Relaxed structures from a DFT study of these cases:
- TaCl5 adsorbed on a full inhibitor layer of (dimethylamino)trimethylsilane (bound by SiMe3(NMe2) + H* → SiC3H9* + C2H7N; 2.8 per nm²) on amorphous SiO2 with 4.1 OH per nm²
- the reaction O-[C3H9Si]* + TaCl5 → O-TaCl4* + [C3H9Si]Cl at a full inhibitor layer of (dimethylamino)trimethylsilane (bound by SiMe3(NMe2) + H* → SiC3H9* + C2H7N; 2.8 per nm²) on amorphous SiO2 with 4.1 OH per nm²
- the reaction O-H* + TaCl5 → O-TaCl4* + HCl at a full inhibitor layer of (dimethylamino)trimethylsilane (bound by SiMe3(NMe2) + H* → SiC3H9* + C2H7N; 2.8 per nm²) on amorphous SiO2 with 4.1 OH per nm²
- TaCl5 adsorbed on a full inhibitor layer of (dimethylamino)trimethylsilane (bound by SiMe3(NMe2) + H* → SiC3H9* + C2H7N; 2.8 per nm²), less one molecule per cell, on amorphous SiO2 with 4.1 OH per nm²
- the reaction O-H* + TaCl5 → O-TaCl4* + HCl at a full inhibitor layer of (dimethylamino)trimethylsilane (bound by SiMe3(NMe2) + H* → SiC3H9* + C2H7N; 2.8 per nm²), less one molecule per cell, on amorphous SiO2 with 4.1 OH per nm²
- the reaction O-[C3H9Si]* + TaCl5 → O-TaCl4* + [C3H9Si]Cl at a full inhibitor layer of (dimethylamino)trimethylsilane (bound by SiMe3(NMe2) + H* → SiC3H9* + C2H7N; 2.8 per nm²), less one molecule per cell, on amorphous SiO2 with 4.1 OH per nm²

They can include metastable forms and reference structures, such as a clean host or a free molecule. Learned potentials proposed many of the starting structures, and made any amorphous part.

A slab (C9Cl5H36O60Si32Ta), relaxed in r2SCAN+rVV10 with the first 34 atoms held:
143
Lattice="12.0481 0 0 -0.1842 12.0409 0 0 0 27.5" pbc="T T F"
H 6.495 8.504 6
H 1.397 2.37 6.221
H 5.891 4.253 6.189
H 11.44 11.547 6.235
O 0.269 11.591 6.618
O 0.771 2.226 6.933
O 8.161 3.645 7.092
H 10.633 4.226 7.212
Si 6.606 3.958 7.436
Si 6.571 8.685 7.449
Si 0.771 0.764 7.654
O 7.192 10.182 7.743
H 2.94 4.14 7.884
Si 9.444 3.98 8.027
O 5.941 2.668 8.148
O 7.549 7.546 8.092
O 5.076 8.57 8.086
O 2.237 0.405 8.21
O 6.488 5.182 8.481
O 9.145 0.083 8.704
O 11.695 0.874 8.784
O 9.067 5.368 8.81
O 3.884 10.753 8.875
O 9.703 2.679 8.951
Si 7.654 6.183 8.968
Si 7.948 10.878 9
Si 3.326 0.06 9.347
Si 10.2 1.178 9.301
Si 4.285 9.267 9.312
O 8.806 9.659 9.647
O 2.968 8.441 9.835
O 6.863 11.426 10.101
O 5.329 9.28 10.562
O 2.308 11.819 10.685
Si 3.027 4.303 9.325
O 3.075 5.896 9.47
O 4.482 1.154 9.664
Si 5.369 2.507 9.667
O 4.375 3.724 10.001
O 1.785 3.625 10.119
O 7.289 6.455 10.512
Si 2.867 7.026 10.574
O 6.549 2.636 10.795
O 10.316 1.058 10.902
O 1.403 6.786 11.23
Si 9.191 9.464 11.217
O 11.72 3.24 11.524
O 10.666 10 11.51
Si 1.287 3.322 11.629
O 4.117 7.061 11.618
O 9.007 7.945 11.712
Si 7.093 11.458 11.731
O 9.07 3.138 11.843
Si 10.484 2.291 11.932
Si 7.654 7.083 11.949
Si 4.966 8.428 11.935
Si 7.597 2.423 12.013
Si 1.939 0.301 12.099
O 7.911 0.852 12.076
O 8.176 10.344 12.101
O 1.951 1.934 12.166
O 0.244 11.852 12.28
O 6.411 7.982 12.503
O 1.673 4.583 12.605
Si 1.148 6.132 12.694
Si 11.395 10.624 12.808
O 5.905 11.248 12.813
O 3.994 9.312 12.875
O 7.942 5.928 13.021
O 2.618 11.616 13.249
O 11.682 6.164 13.265
O 0.264 9.395 13.326
O 10.772 1.801 13.429
O 7.118 2.836 13.509
H 9.391 3.865 13.546
O 1.925 7.172 13.684
Si 3.298 10.318 13.942
O 10.383 11.262 13.918
H 4.727 3.639 14.11
H 3.833 5.155 14.262
Si 1.136 8.465 14.328
O 9.426 4.26 14.429
Si 8.608 5.676 14.476
Si 5.874 11.325 14.472
Si 10.315 0.717 14.556
H 1.348 3.327 14.745
H 5.833 7.387 14.738
H 2.383 1.889 14.786
C 4.415 4.41 14.816
Si 11.274 6.503 14.836
O 9.697 6.84 14.804
O 6.21 0.833 14.877
O 8.767 1.099 14.861
Si 7.379 1.929 14.861
O 2.281 9.455 14.871
O 4.383 10.922 14.937
H 5.294 4.923 15.2
O 6.855 10.32 15.241
C 1.967 2.698 15.387
O 0.078 7.797 15.36
H 4.401 8.161 15.449
H 11.169 4.471 15.638
C 5.419 7.819 15.646
O 7.536 5.654 15.662
O 11.678 5.274 15.811
O 11.175 0.9 15.883
H 7.26 4.764 15.924
Si 3.308 3.729 16.127
H 1.325 2.275 16.152
O 7.199 2.894 16.167
H 5.351 7.013 16.38
H 8.821 8.477 16.374
Si 6.439 9.172 16.419
H 1.838 11.973 16.369
H 0.893 10.507 16.656
H 1.852 5.511 16.87
C 8.044 8.576 17.132
C 1.133 11.495 17.051
Cl 4.38 2.203 17.259
C 2.682 4.975 17.34
Si 11.821 0.441 17.35
H 4.682 10.637 17.458
H 3.446 5.693 17.633
H 7.911 7.597 17.599
H 10.066 10.606 17.598
H 11.878 2.901 17.844
C 5.354 9.845 17.79
Cl 7.291 0.505 17.881
H 8.391 9.271 17.899
H 1.655 11.34 18
Ta 6.927 2.787 18.09
H 4.726 9.018 18.138
H 2.291 4.496 18.239
Cl 6.073 4.945 18.215
C 10.426 11.406 18.249
C 0.168 1.986 18.335
H 1.243 2.076 18.506
H 5.919 10.212 18.646
H 9.563 11.961 18.617
Cl 9.036 3.364 18.667
H 10.916 10.938 19.107
H 11.733 1.945 19.313
Cl 6.067 2.345 20.2

A slab (C6Cl4H27O60Si31Ta), relaxed in r2SCAN+rVV10 with the first 34 atoms held:
129
Lattice="12.0481 0 0 -0.1842 12.0409 0 0 0 27.5" pbc="T T F"
H 6.495 8.504 6
H 1.397 2.37 6.221
H 5.891 4.253 6.189
H 11.44 11.547 6.235
O 0.269 11.591 6.618
O 0.771 2.226 6.933
O 8.161 3.645 7.092
H 10.633 4.226 7.212
Si 6.606 3.958 7.436
Si 6.571 8.685 7.449
Si 0.771 0.764 7.654
O 7.192 10.182 7.743
H 2.94 4.14 7.884
Si 9.444 3.98 8.027
O 5.941 2.668 8.148
O 7.549 7.546 8.092
O 5.076 8.57 8.086
O 2.237 0.405 8.21
O 6.488 5.182 8.481
O 9.145 0.083 8.704
O 11.695 0.874 8.784
O 9.067 5.368 8.81
O 3.884 10.753 8.875
O 9.703 2.679 8.951
Si 7.654 6.183 8.968
Si 7.948 10.878 9
Si 3.326 0.06 9.347
Si 10.2 1.178 9.301
Si 4.285 9.267 9.312
O 8.806 9.659 9.647
O 2.968 8.441 9.835
O 6.863 11.426 10.101
O 5.329 9.28 10.562
O 2.308 11.819 10.685
Si 3.023 4.302 9.329
O 3.043 5.897 9.458
O 4.475 1.161 9.661
Si 5.363 2.513 9.658
O 4.387 3.742 9.993
O 1.809 3.608 10.148
O 7.326 6.438 10.536
Si 2.853 7.021 10.572
O 6.569 2.638 10.749
O 10.333 1.074 10.901
Si 9.177 9.485 11.23
O 1.404 6.775 11.256
O 11.745 3.251 11.535
O 10.647 10.03 11.54
O 4.125 7.044 11.592
Si 1.314 3.319 11.666
O 9.003 7.966 11.741
Si 7.088 11.494 11.712
O 9.079 3.171 11.82
Si 10.493 2.319 11.92
Si 4.965 8.409 11.923
O 7.946 0.873 12.045
Si 7.609 2.442 11.967
Si 7.66 7.09 11.974
Si 1.976 0.291 12.122
O 8.132 10.348 12.1
O 1.97 1.924 12.203
O 0.283 11.84 12.332
O 6.399 7.965 12.522
O 1.697 4.58 12.637
Si 1.168 6.127 12.732
O 5.827 11.367 12.716
Si 11.389 10.64 12.841
O 4.009 9.271 12.891
O 7.939 5.992 13.121
O 2.694 11.594 13.242
O 11.703 6.144 13.326
O 10.744 1.829 13.421
O 7.082 2.869 13.436
O 0.229 9.402 13.388
H 9.312 3.828 13.588
O 1.932 7.206 13.691
O 10.364 11.298 13.925
Si 3.342 10.291 13.96
Si 1.14 8.478 14.364
Si 5.877 11.433 14.366
Si 10.254 0.756 14.54
O 9.337 4.203 14.481
Si 8.625 5.651 14.539
O 6.104 0.926 14.846
O 8.692 1.108 14.793
Si 7.326 1.972 14.793
Si 11.345 6.45 14.916
O 2.29 9.479 14.894
O 7.106 10.585 14.933
O 4.491 10.832 14.935
H 2.048 1.019 15.042
O 9.744 6.74 14.952
H 6.225 7.922 15.288
O 0.104 7.785 15.402
H 1.531 2.632 15.55
O 7.49 5.602 15.748
H 9.471 8.988 15.81
O 11.038 0.968 15.904
C 1.771 1.625 15.905
H 11.243 4.466 15.909
O 11.82 5.237 15.862
H 6.935 6.394 15.861
O 7.209 2.912 16.091
C 6.115 8.359 16.29
H 5.068 8.661 16.366
Si 7.236 9.85 16.427
H 0.298 10.508 16.409
H 2.659 1.708 16.538
C 9.029 9.472 16.68
Si 0.35 0.898 16.86
Cl 4.871 4.667 16.887
H 9.572 10.405 16.852
H 6.286 7.626 17.081
C 0.44 11.147 17.283
Ta 7.06 4.141 17.504
H 9.192 8.826 17.546
H 5.574 11.297 17.579
Cl 9.392 4.092 17.725
H 1.45 10.971 17.659
C 6.619 11.021 17.735
H 7.212 11.939 17.743
H 11.784 10.809 18.047
H 0.017 2.965 18.19
C 0.033 1.893 18.393
H 6.699 10.572 18.728
H 11.131 1.626 18.859
Cl 7.106 6.06 18.863
H 0.827 1.71 19.122
Cl 6.561 2.651 19.132
